Relaxed structures from a DFT study of these cases:
- a Ga dangling bond (backed by three N) with added H near the interface of Al2O3 on Al0.25Ga0.75N(0001)
- a Ga dangling bond (backed by three N) near the interface of Al2O3 on Al0.25Ga0.75N(0001)

They can include metastable forms and reference structures, such as a clean host or a free molecule. Learned potentials proposed many of the starting structures, and made any amorphous part.

A periodic cell (Al71Ga56H4N75O79, charge +2), relaxed in r2SCAN:
285
Lattice="11.4785 0 0 -0.4415 11.47 0 -0.3357 -0.4538 23.5157" pbc="T T T"
N 3.498 0.896 0.021
N 2.535 4.003 0.124
N 10.939 4.794 0.103
N 7.837 5.497 0.093
N 0.795 10.097 0.057
N 0.359 1.686 0.198
N 8.716 2.403 0.175
N 4.705 6.292 0.217
N 6.918 8.589 0.19
N 3.945 9.335 0.248
N 6.533 0.155 0.335
N 1.729 7.084 0.272
N 10.034 7.849 0.322
N 9.109 10.927 0.333
N 5.605 3.171 0.404
Ga 2.182 2.18 0.732
Ga 7.399 3.735 0.748
Al 5.163 1.398 0.798
Ga 10.483 3.007 0.751
Ga 4.291 4.496 0.809
Ga 1.208 5.259 0.795
Ga 9.575 6.011 0.808
Ga 6.536 6.769 0.791
Al 3.476 7.586 0.844
Ga 0.348 8.358 0.845
Ga 2.557 10.622 0.754
Ga 10.953 11.341 0.805
Al 8.279 0.715 0.896
Ga 8.664 9.096 0.901
Al 5.661 9.827 0.865
N 5.164 1.373 2.73
N 2.15 2.169 2.705
N 10.513 2.97 2.708
N 3.392 7.562 2.732
N 2.545 10.668 2.718
N 10.945 11.373 2.749
N 8.237 0.683 2.774
N 7.404 3.731 2.753
N 4.305 4.495 2.773
N 1.231 5.304 2.751
N 9.609 6.018 2.767
N 6.518 6.8 2.751
N 0.389 8.308 2.787
N 8.721 9.092 2.819
N 5.657 9.888 2.753
Ga 5.629 3.184 3.336
Ga 3.862 9.368 3.349
Al 6.507 0.168 3.363
Al 3.425 0.923 3.357
Ga 0.362 1.695 3.357
Ga 8.749 2.463 3.373
Ga 2.523 3.974 3.354
Ga 10.945 4.749 3.382
Ga 7.837 5.521 3.374
Ga 4.744 6.301 3.364
Al 1.675 7.047 3.371
Ga 10.07 7.813 3.381
Ga 6.95 8.585 3.41
Ga 0.803 10.114 3.394
Ga 9.166 10.89 3.395
N 6.523 0.174 5.258
N 3.401 0.894 5.266
N 0.312 1.722 5.314
N 8.784 2.474 5.329
N 5.645 3.213 5.295
N 2.542 3.976 5.303
N 10.927 4.706 5.342
N 7.814 5.544 5.326
N 4.793 6.315 5.317
N 1.662 7.035 5.269
N 10.034 7.838 5.334
N 3.838 9.387 5.3
N 0.824 10.125 5.341
N 9.173 10.838 5.348
N 6.989 8.562 5.36
Ga 8.288 0.674 5.93
Ga 5.172 1.423 5.907
Ga 7.417 3.732 5.925
Ga 4.316 4.507 5.895
Ga 9.613 6.029 5.925
Al 6.528 6.81 5.912
Ga 3.421 7.583 5.915
Ga 0.347 8.328 5.936
Al 8.735 9.087 5.93
Ga 5.629 9.862 5.918
Al 2.547 10.628 5.93
Ga 11.391 -0.083 5.96
Ga 2.095 2.189 5.952
Al 10.511 2.959 5.954
Ga 1.221 5.259 5.954
N 4.274 4.494 7.832
N 6.538 6.804 7.797
N 8.758 9.095 7.83
N 2.57 10.603 7.826
N -0.053 -0.054 7.919
N 8.292 0.701 7.889
N 5.166 1.442 7.856
N 2.063 2.225 7.924
N 10.504 2.903 7.864
N 7.447 3.697 7.876
N 1.256 5.224 7.924
N 9.623 6.011 7.865
N 3.435 7.62 7.863
N 0.352 8.313 7.883
N 5.591 9.871 7.867
Ga 5.632 3.234 8.439
Ga 4.759 6.298 8.413
Ga 6.968 8.613 8.443
Ga 6.507 0.188 8.496
Ga 3.398 0.918 8.512
Al 0.338 1.686 8.546
Al 8.758 2.446 8.462
Al 2.576 3.967 8.48
Ga 10.915 4.719 8.509
Ga 7.846 5.524 8.471
Ga 1.683 7.051 8.507
Ga 10.066 7.793 8.508
Al 3.858 9.374 8.471
Ga 0.813 10.092 8.537
Ga 9.203 10.881 8.495
N 4.774 6.28 10.326
N 8.786 2.453 10.352
N 5.613 3.268 10.369
N 2.662 3.977 10.386
N 7.822 5.534 10.415
N 6.946 8.692 10.374
N 3.861 9.41 10.362
N 9.225 10.877 10.448
N 6.47 0.203 10.463
N 3.374 0.887 10.477
N 0.311 1.677 10.491
N 10.885 4.694 10.476
N 1.7 7.028 10.475
N 10.071 7.757 10.451
N 0.854 10.041 10.498
Ga 7.412 3.714 10.908
Ga 1.246 5.199 10.889
Ga 8.284 0.676 11.041
Ga 5.127 1.514 11.023
Al 10.473 2.927 11.044
Al 4.391 4.562 10.979
Ga 6.507 6.856 10.961
Ga 3.499 7.596 10.975
Ga 8.752 9.099 11.005
Al 5.598 9.899 10.989
Ga 2.092 2.227 11.064
Ga 0.349 8.256 11.146
Al 2.558 10.594 11.106
Ga -0.047 -0.185 11.19
Ga 9.551 6.007 11.174
H 8.334 0.615 12.593
O 7.357 3.358 12.735
O 4.773 4.774 12.728
O 1.186 4.997 12.718
O 6.601 7.342 12.721
O 5.338 9.903 12.724
O 4.748 2.025 12.836
O 3.877 7.471 12.774
O 9.072 8.954 12.82
O 10.423 2.983 12.865
O 2.588 10.77 12.894
O 1.876 2.425 12.982
O 9.018 6.111 12.998
O 0.246 7.879 13.039
O -0.246 10.728 12.991
Al 5.707 3.393 13.603
Al 8.157 7.641 13.558
Al 8.782 2.867 13.737
Al 0.53 3.573 13.664
Al 5.321 8.292 13.693
Al 4.002 6.022 13.798
Al 0.859 6.383 13.778
Al 4.163 10.735 13.821
Al 3.33 2.168 13.968
Al 10.581 9.179 13.955
Al 1.149 11.149 14.179
O 8.7 1.272 14.565
O -0.342 5.362 14.594
O 2.42 6.175 14.657
O 6.97 8.568 14.748
O 5.567 0.395 14.794
O 4.149 3.564 14.798
Al 9.362 5.716 14.779
O 5.112 6.772 14.913
O 4.239 9.307 14.858
O 3.12 0.674 14.962
O 9.056 3.957 15.048
O 9.63 7.61 14.979
O 0.449 0.797 15.063
O 6.708 2.917 15.062
O 0.754 9.647 15.121
O 9.479 10.191 15.112
Al 10.173 0.442 15.237
Al 7.057 1.093 15.415
O 0.863 3.358 15.4
O 7.555 5.875 15.474
Al 8.003 9.553 15.839
Al 6.519 7.237 15.998
Al 7.524 4.16 16.135
Al 4.531 0.747 16.316
Al -0.108 4.75 16.328
Al 2.357 6.363 16.422
O 7.284 11.033 16.402
Al 0.531 1.938 16.53
Al 4.347 3.882 16.534
Al 4.03 9.038 16.547
O 2.516 8.111 16.748
O 10.284 1.301 16.757
O 9.754 5.703 16.817
Al 0.992 9.128 16.778
O 0.745 6.145 16.892
Al 9.66 7.487 16.896
O 6.148 1.354 17.018
O 3.8 2.273 17.036
O 7.995 8.173 16.972
O 5.934 4.489 17.121
O 5.319 7.964 17.213
O 3.266 5.111 17.282
O 10.809 8.794 17.31
O 3.947 10.675 17.288
O -0.212 3.416 17.55
O 8.471 3.723 17.656
Al 7.158 0.305 17.919
Al 9.595 2.4 17.946
O 1.515 1.321 17.975
O 1.571 9.826 18.373
Al 9.076 5.268 18.546
Al 3.118 2.19 18.641
O 8.464 1.137 18.665
Al 5.897 4.625 18.904
O 9.72 7.124 18.87
Al 5.066 7.61 18.933
Al 10.261 9.214 18.983
Al 1.504 -0.086 19.122
O 5.89 10.733 19.087
O 2.096 3.583 19.195
Al 2.927 5.222 19.217
O 8.665 10.041 19.213
Al 4.071 10.591 19.2
O -0.646 10.935 19.202
Al 0.26 3.377 19.337
O 4.655 5.939 19.275
O 3.741 8.748 19.269
O 4.807 3.243 19.352
O 1.685 6.564 19.363
O 3.395 0.576 19.47
O 10.553 2.065 19.476
O 10.622 4.842 19.514
Al 1.944 8.371 19.523
Al 9.824 0.404 19.57
O 7.497 5.137 19.556
Al -0.184 6.584 19.696
Al 7.089 9.626 19.729
O 6.49 8.026 19.808
O 0.116 8.44 19.956
O 1.594 -0.317 21.029
Al 5.188 2.893 21.061
O 3.052 5.032 21.148
O 0.552 3.53 21.22
O 3.984 10.545 21.183
O 9.244 0.541 21.297
O 6.62 1.987 21.332
O 2.044 8.6 21.344
O 3.507 2.253 21.468
O 8.893 3.756 21.467
O 5.757 4.627 21.456
Al 7.558 5.036 21.491
O 10.806 6.29 21.46
O 7.213 9.68 21.505
Al 3.21 0.399 21.551
O 7.995 6.823 21.611
O 4.814 7.546 21.603
O 10.001 9.201 21.616
Al 0.469 9.528 21.622
Al 10.574 4.463 21.692
Al 6.611 7.992 21.75
Al 8.29 2.038 21.795
Al 2.249 3.565 21.755
Al 4.455 5.804 21.862
Al 3.668 8.929 21.892
Al 9.612 7.459 22.007
Al 8.728 10.399 22.028
H 0.022 1.212 22.691
H 6.209 -0.301 22.824
H 1.355 6.657 22.767

A periodic cell (Al71Ga56H4N75O79, charge +2), relaxed in r2SCAN:
285
Lattice="11.4785 0 0 -0.4415 11.47 0 -0.3357 -0.4538 23.5157" pbc="T T T"
N 3.491 0.898 0.006
N 5.58 3.185 0.036
N 2.534 4.001 0.108
N 10.954 4.796 0.122
N 7.85 5.5 0.075
N 0.796 10.1 0.059
N 0.353 1.688 0.202
N 8.727 2.404 0.165
N 4.711 6.297 0.209
N 6.918 8.599 0.189
N 6.536 0.172 0.321
N 1.735 7.088 0.275
N 10.042 7.85 0.33
N 3.946 9.338 0.252
N 9.11 10.928 0.334
Al 5.175 1.462 0.725
Ga 2.178 2.185 0.719
Ga 7.356 3.727 0.696
Ga 10.478 3.011 0.76
Ga 4.32 4.472 0.765
Ga 1.226 5.26 0.799
Ga 9.576 6.007 0.813
Ga 6.541 6.769 0.782
Al 3.485 7.582 0.844
Ga 0.356 8.36 0.849
Ga 2.561 10.632 0.752
Ga 10.953 11.345 0.808
Al 8.282 0.725 0.889
Ga 8.666 9.098 0.902
Al 5.663 9.844 0.86
N 5.17 1.4 2.675
N 2.151 2.177 2.697
N 10.512 2.977 2.716
N 7.397 3.732 2.697
N 4.314 4.497 2.725
N 6.521 6.806 2.739
N 3.396 7.568 2.732
N 2.549 10.678 2.717
N 8.238 0.691 2.773
N 1.241 5.311 2.755
N 9.612 6.022 2.769
N 0.393 8.315 2.792
N 8.723 9.1 2.823
N 5.658 9.902 2.752
N 10.944 11.378 2.756
Al 6.5 0.192 3.342
Al 3.439 0.94 3.328
Ga 0.365 1.705 3.348
Ga 5.635 3.202 3.314
Ga 2.546 3.983 3.335
Ga 4.75 6.292 3.344
Ga 3.864 9.372 3.338
Ga 8.733 2.482 3.357
Ga 10.952 4.756 3.373
Ga 7.831 5.512 3.353
Al 1.682 7.053 3.368
Ga 10.07 7.815 3.375
Ga 6.949 8.586 3.399
Ga 0.807 10.122 3.388
Ga 9.161 10.899 3.394
N 6.523 0.189 5.259
N 3.404 0.904 5.252
N 0.315 1.729 5.315
N 8.783 2.482 5.337
N 5.643 3.224 5.281
N 2.543 3.985 5.294
N 10.93 4.716 5.34
N 7.811 5.555 5.313
N 4.794 6.324 5.308
N 1.665 7.046 5.272
N 10.036 7.848 5.333
N 3.837 9.395 5.297
N 0.826 10.135 5.342
N 6.989 8.57 5.359
N 9.169 10.85 5.366
Ga -0.081 -0.073 5.945
Ga 8.285 0.69 5.924
Ga 5.167 1.444 5.885
Ga 2.101 2.202 5.932
Al 10.514 2.971 5.935
Ga 7.409 3.75 5.903
Ga 4.317 4.52 5.877
Ga 1.226 5.266 5.936
Ga 9.608 6.035 5.905
Al 6.527 6.814 5.9
Ga 3.429 7.588 5.905
Ga 0.348 8.335 5.926
Al 8.734 9.088 5.919
Ga 5.628 9.867 5.896
Al 2.551 10.639 5.916
N 4.271 4.507 7.825
N 6.533 6.82 7.795
N 8.756 9.098 7.83
N 2.57 10.616 7.826
N -0.048 -0.042 7.923
N 5.151 1.461 7.851
N 2.061 2.238 7.92
N 10.511 2.921 7.858
N 7.435 3.721 7.872
N 1.259 5.238 7.921
N 9.621 6.023 7.856
N 3.437 7.632 7.867
N 0.351 8.327 7.884
N 5.581 9.876 7.86
N 8.287 0.717 7.961
Ga 6.452 0.186 8.443
Al 8.764 2.507 8.412
Ga 5.621 3.254 8.424
Ga 4.758 6.306 8.408
Ga 6.961 8.621 8.432
Ga 3.385 0.931 8.502
Al 0.342 1.701 8.531
Al 2.577 3.981 8.466
Ga 10.922 4.745 8.486
Ga 7.845 5.548 8.452
Ga 1.685 7.064 8.492
Ga 10.069 7.793 8.498
Al 3.852 9.381 8.466
Ga 0.819 10.098 8.53
Ga 9.233 10.859 8.454
N 4.772 6.285 10.335
N 8.787 2.506 10.354
N 5.599 3.281 10.369
N 2.658 3.99 10.381
N 7.822 5.555 10.411
N 6.941 8.711 10.371
N 3.862 9.428 10.37
N 6.457 0.216 10.488
N 3.369 0.896 10.481
N 0.309 1.691 10.49
N 10.884 4.719 10.463
N 1.699 7.048 10.471
N 10.065 7.773 10.453
N 0.848 10.058 10.506
N 9.217 10.895 10.489
Ga 8.275 0.702 10.569
Ga 7.379 3.758 10.892
Ga 1.247 5.221 10.872
Ga 5.104 1.54 11.027
Al 10.497 2.963 11.024
Al 4.377 4.573 10.99
Ga 6.503 6.874 10.953
Ga 3.498 7.605 10.966
Ga 8.742 9.089 11.005
Al 5.595 9.896 10.997
Ga 2.094 2.248 11.061
Ga 0.346 8.264 11.137
Al 2.555 10.606 11.109
Ga -0.029 -0.16 11.197
Ga 9.551 6.019 11.173
O 7.328 3.345 12.72
O 1.19 5.018 12.701
O 6.613 7.344 12.721
O 5.367 9.923 12.742
O 4.747 2.002 12.85
O 10.422 3.023 12.842
O 4.733 4.742 12.766
O 3.89 7.492 12.769
O 9.056 8.969 12.828
O 2.584 10.776 12.913
O 1.889 2.446 12.98
O 9.007 6.085 13.013
O 0.236 7.879 13.04
O -0.276 10.745 13.007
H 8.605 0.454 13.458
Al 5.691 3.358 13.636
Al 8.165 7.634 13.563
Al 8.785 2.968 13.673
Al 0.543 3.608 13.659
Al 5.341 8.284 13.702
Al 3.999 6.048 13.79
Al 0.855 6.385 13.781
Al 4.154 10.699 13.831
Al 3.321 2.147 13.991
Al 10.582 9.15 13.96
O 8.775 1.115 14.147
Al 1.153 11.134 14.191
O -0.347 5.339 14.573
O 2.424 6.163 14.648
O 5.46 0.396 14.832
Al 9.358 5.704 14.816
O 6.969 8.567 14.755
O 4.229 3.454 14.88
O 5.122 6.766 14.905
O 4.25 9.283 14.865
O 3.051 0.693 15.017
O 0.474 0.801 15.041
O 9.614 7.603 14.973
O 6.823 2.812 15.06
O 9.057 3.923 15.059
O 0.723 9.633 15.117
O 9.451 10.189 15.1
Al 10.262 0.402 15.179
O 0.896 3.368 15.38
Al 6.879 1.069 15.523
O 7.528 5.829 15.511
Al 7.984 9.56 15.857
Al 6.514 7.223 16.012
Al 7.517 4.128 16.198
Al -0.094 4.747 16.324
O 7.272 11.103 16.343
Al 4.374 0.746 16.41
Al 2.358 6.359 16.419
O 10.15 1.45 16.533
Al 0.537 1.951 16.508
Al 4.319 3.845 16.622
Al 4.024 9.012 16.56
O 2.507 8.104 16.716
O 9.751 5.692 16.785
O 0.731 6.173 16.845
Al 0.979 9.109 16.784
Al 9.653 7.477 16.917
O 7.984 8.175 16.968
O 6.051 1.314 17.094
O 3.749 2.276 17.208
O 5.932 4.38 17.209
O 5.312 7.936 17.218
O 3.254 5.118 17.287
O 10.785 8.8 17.297
O 3.912 10.636 17.296
O -0.193 3.407 17.527
O 8.489 3.719 17.672
O 1.374 1.213 17.882
Al 9.609 2.395 17.916
Al 7.139 0.298 17.956
O 1.554 9.79 18.371
O 8.5 1.1 18.602
Al 9.089 5.256 18.564
O 9.717 7.106 18.843
Al 5.062 7.573 18.948
Al 3.408 2.278 18.959
Al 5.921 4.559 19.047
Al 10.254 9.203 18.989
Al 1.49 -0.083 19.067
O 5.88 10.689 19.071
O 2.131 3.562 19.217
Al 2.915 5.227 19.247
O 8.646 10.019 19.17
Al 4.053 10.553 19.216
O -0.66 10.905 19.208
Al 0.287 3.351 19.321
O 4.654 5.901 19.283
O 1.676 6.555 19.348
O 3.73 8.713 19.253
O 3.373 0.528 19.436
O 10.556 2.05 19.431
O 10.659 4.84 19.463
Al 1.93 8.36 19.532
Al 9.833 0.392 19.569
O 4.878 3.187 19.555
O 7.541 5.137 19.573
Al -0.187 6.566 19.695
Al 7.09 9.597 19.728
O 6.491 8.001 19.805
O 0.102 8.412 19.95
O 1.571 -0.337 21.009
O 6.723 1.972 21.233
O 0.538 3.516 21.205
O 3.046 5.039 21.165
O 3.963 10.529 21.171
O 9.284 0.529 21.287
O 2.034 8.589 21.346
O 3.41 2.207 21.37
O 5.801 4.688 21.438
Al 3.164 0.373 21.547
Al 5.261 2.859 21.468
O 8.934 3.765 21.47
Al 7.595 5.055 21.526
O 10.799 6.274 21.451
O 7.22 9.681 21.494
O 8.013 6.849 21.608
O 4.811 7.558 21.591
O 10.003 9.199 21.608
Al 0.46 9.529 21.624
Al 2.233 3.556 21.742
Al 10.591 4.455 21.727
Al 8.337 2.039 21.787
Al 6.616 7.992 21.761
Al 4.465 5.813 21.861
Al 3.658 8.921 21.903
Al 9.624 7.46 22.019
Al 8.733 10.397 22.032
H 0.009 1.211 22.696
H 6.237 -0.298 22.81
H 1.366 6.659 22.769

A periodic cell (Al71Ga56H4N75O79, charge +1, net moment 1 μB), relaxed in r2SCAN:
285
Lattice="11.4785 0 0 -0.4415 11.47 0 -0.3357 -0.4538 23.5157" pbc="T T T"
N 3.491 0.895 0.004
N 5.579 3.184 0.032
N 2.532 4 0.108
N 10.954 4.796 0.115
N 7.85 5.5 0.069
N 0.797 10.098 0.055
N 0.355 1.687 0.196
N 8.727 2.404 0.157
N 4.71 6.296 0.205
N 6.918 8.598 0.183
N 3.946 9.337 0.248
N 6.535 0.17 0.313
N 1.736 7.086 0.273
N 10.042 7.849 0.324
N 9.111 10.926 0.326
Al 5.174 1.461 0.723
Ga 2.178 2.183 0.721
Ga 7.355 3.726 0.693
Ga 10.479 3.01 0.755
Ga 4.32 4.471 0.766
Ga 1.225 5.259 0.801
Ga 9.576 6.005 0.812
Ga 6.541 6.768 0.781
Al 3.485 7.581 0.843
Ga 0.356 8.359 0.849
Ga 2.562 10.63 0.753
Ga 10.953 11.344 0.804
Al 8.282 0.724 0.883
Ga 8.666 9.096 0.898
Al 5.664 9.842 0.858
N 5.169 1.399 2.668
N 2.151 2.173 2.696
N 10.514 2.974 2.708
N 7.395 3.73 2.689
N 4.314 4.493 2.723
N 6.522 6.803 2.736
N 3.396 7.566 2.73
N 5.658 9.898 2.745
N 2.549 10.675 2.716
N 10.945 11.376 2.749
N 8.238 0.688 2.761
N 1.24 5.308 2.754
N 9.612 6.018 2.765
N 0.392 8.312 2.79
N 8.722 9.096 2.815
Al 6.5 0.189 3.338
Al 3.441 0.937 3.332
Ga 5.636 3.197 3.319
Ga 2.546 3.98 3.339
Ga 4.75 6.289 3.347
Ga 3.866 9.37 3.343
Ga 0.363 1.702 3.352
Ga 8.733 2.48 3.354
Ga 10.95 4.751 3.377
Ga 7.83 5.507 3.356
Al 1.681 7.05 3.37
Ga 10.068 7.813 3.378
Ga 6.949 8.585 3.403
Ga 0.806 10.121 3.392
Ga 9.161 10.896 3.391
N 6.521 0.184 5.242
N 3.406 0.901 5.252
N 0.312 1.726 5.314
N 8.783 2.48 5.317
N 5.645 3.218 5.28
N 2.543 3.98 5.293
N 10.928 4.709 5.34
N 7.81 5.548 5.312
N 4.794 6.319 5.306
N 1.665 7.041 5.271
N 10.034 7.845 5.332
N 3.839 9.393 5.298
N 0.825 10.132 5.341
N 9.17 10.844 5.348
N 6.988 8.567 5.357
Ga 8.284 0.685 5.922
Ga 5.175 1.434 5.899
Ga 2.099 2.196 5.938
Al 10.505 2.962 5.945
Ga 7.415 3.738 5.914
Ga 4.319 4.512 5.882
Ga 1.224 5.26 5.941
Ga 9.607 6.031 5.911
Al 6.529 6.811 5.904
Ga 3.43 7.586 5.909
Ga 0.347 8.332 5.93
Al 8.734 9.091 5.927
Ga 5.632 9.873 5.91
Al 2.551 10.637 5.92
Ga 11.389 -0.078 5.956
N 4.271 4.501 7.826
N 6.534 6.813 7.795
N 8.755 9.104 7.83
N 2.568 10.611 7.825
N -0.059 -0.047 7.923
N 8.288 0.711 7.893
N 5.163 1.448 7.857
N 2.06 2.231 7.921
N 10.499 2.909 7.864
N 7.441 3.704 7.877
N 1.255 5.231 7.921
N 9.621 6.019 7.856
N 3.437 7.629 7.866
N 0.349 8.322 7.883
N 5.587 9.883 7.866
Ga 5.625 3.243 8.43
Ga 4.759 6.302 8.408
Ga 6.963 8.621 8.434
Ga 6.505 0.197 8.496
Ga 3.396 0.925 8.504
Al 0.335 1.693 8.535
Al 8.751 2.454 8.458
Al 2.575 3.974 8.468
Ga 10.912 4.729 8.491
Ga 7.845 5.533 8.454
Ga 1.683 7.059 8.494
Ga 10.061 7.797 8.498
Al 3.858 9.383 8.466
Ga 0.81 10.099 8.529
Ga 9.196 10.888 8.493
N 4.769 6.28 10.333
N 8.776 2.476 10.365
N 5.598 3.277 10.373
N 2.654 3.986 10.381
N 7.819 5.548 10.408
N 6.94 8.7 10.372
N 3.859 9.421 10.369
N 6.466 0.211 10.486
N 3.369 0.893 10.481
N 0.307 1.686 10.492
N 10.882 4.707 10.467
N 1.697 7.038 10.472
N 10.065 7.761 10.451
N 0.852 10.051 10.503
N 9.217 10.884 10.464
Ga 7.392 3.736 10.886
Ga 1.241 5.211 10.873
Ga 6.504 6.868 10.947
Ga 5.12 1.522 11.023
Al 10.474 2.945 11.025
Al 4.376 4.567 10.986
Ga 3.497 7.602 10.963
Ga 8.748 9.098 10.995
Al 5.599 9.903 10.987
Ga 8.285 0.683 11.051
Ga 2.09 2.238 11.055
Ga 0.344 8.26 11.131
Al 2.555 10.603 11.105
Ga -0.05 -0.177 11.182
Ga 9.547 6.011 11.167
O 7.324 3.41 12.734
O 1.182 5.012 12.707
O 6.604 7.326 12.72
O 5.356 9.899 12.732
O 4.749 2.016 12.847
O 4.714 4.75 12.761
O 3.875 7.486 12.771
O 9.064 8.949 12.82
O 10.418 3.024 12.854
O 2.589 10.781 12.912
O 1.887 2.441 12.979
O 9.008 6.081 13.016
O 0.238 7.881 13.04
O -0.266 10.734 12.998
H 8.526 0.685 13.346
Al 8.16 7.628 13.55
Al 5.686 3.382 13.628
Al 8.775 2.989 13.681
Al 0.542 3.591 13.652
Al 5.333 8.275 13.69
Al 3.984 6.044 13.792
Al 0.847 6.384 13.777
Al 4.164 10.695 13.819
Al 10.579 9.162 13.94
Al 3.326 2.152 13.981
O 8.701 1.163 14.236
Al 1.152 11.141 14.182
O -0.352 5.359 14.59
O 2.411 6.166 14.655
O 6.965 8.558 14.748
O 5.478 0.392 14.813
Al 9.351 5.712 14.819
O 4.206 3.477 14.872
O 5.111 6.761 14.908
O 4.247 9.282 14.862
O 3.056 0.705 15.015
O 0.457 0.805 15.025
O 9.604 7.604 14.982
O 6.785 2.848 15.062
O 9.055 3.935 15.074
O 0.737 9.645 15.119
O 9.461 10.189 15.092
Al 10.232 0.413 15.158
O 0.88 3.368 15.38
Al 6.93 1.072 15.461
O 7.524 5.835 15.522
Al 7.991 9.554 15.834
Al 6.507 7.227 16.006
Al 7.506 4.132 16.198
Al -0.102 4.744 16.324
O 7.275 11.082 16.335
Al 4.411 0.751 16.382
Al 2.351 6.355 16.425
Al 0.527 1.943 16.501
O 10.16 1.427 16.55
Al 4.325 3.85 16.613
Al 4.02 9.016 16.554
O 2.503 8.102 16.724
O 9.747 5.699 16.801
Al 0.981 9.12 16.78
O 0.735 6.149 16.882
Al 9.646 7.483 16.913
O 7.981 8.185 16.97
O 6.083 1.321 17.05
O 3.771 2.273 17.197
O 5.928 4.391 17.218
O 5.308 7.938 17.216
O 3.26 5.119 17.291
O 10.792 8.796 17.298
O 3.921 10.645 17.288
O -0.206 3.402 17.526
O 8.482 3.717 17.676
Al 7.145 0.293 17.923
O 1.382 1.23 17.888
Al 9.603 2.391 17.913
O 1.559 9.799 18.368
O 8.496 1.094 18.599
Al 9.087 5.256 18.56
Al 3.397 2.276 18.935
O 9.718 7.117 18.853
Al 5.062 7.577 18.944
Al 5.916 4.56 19.05
Al 10.255 9.199 18.987
Al 1.491 -0.078 19.065
O 5.883 10.698 19.06
O 2.127 3.564 19.21
Al 2.916 5.226 19.243
O 8.652 10.018 19.18
Al 4.056 10.561 19.204
O -0.658 10.905 19.2
Al 0.283 3.348 19.314
O 4.652 5.907 19.29
O 3.733 8.721 19.251
O 3.374 0.532 19.436
O 10.55 2.049 19.433
O 1.683 6.559 19.357
O 10.658 4.841 19.466
Al 1.934 8.365 19.527
Al 9.83 0.388 19.561
O 4.865 3.19 19.554
O 7.538 5.14 19.574
Al -0.183 6.569 19.689
Al 7.088 9.604 19.721
O 6.49 8.007 19.801
O 0.108 8.417 19.949
O 1.57 -0.335 21.006
O 6.721 1.978 21.228
O 0.539 3.514 21.201
O 3.045 5.035 21.164
O 3.967 10.533 21.168
O 9.283 0.529 21.282
O 2.038 8.594 21.343
O 3.408 2.206 21.378
O 5.8 4.688 21.434
O 10.804 6.276 21.448
Al 3.165 0.374 21.545
Al 5.255 2.859 21.464
O 8.934 3.766 21.466
Al 7.595 5.056 21.523
O 7.216 9.684 21.489
O 8.014 6.85 21.604
O 4.812 7.559 21.588
O 10.004 9.198 21.604
Al 0.463 9.529 21.621
Al 2.232 3.553 21.743
Al 10.593 4.457 21.719
Al 8.337 2.039 21.781
Al 6.616 7.994 21.755
Al 4.464 5.814 21.856
Al 3.661 8.925 21.9
Al 9.626 7.459 22.014
Al 8.733 10.397 22.025
H 0.013 1.21 22.69
H 6.234 -0.3 22.803
H 1.365 6.657 22.768
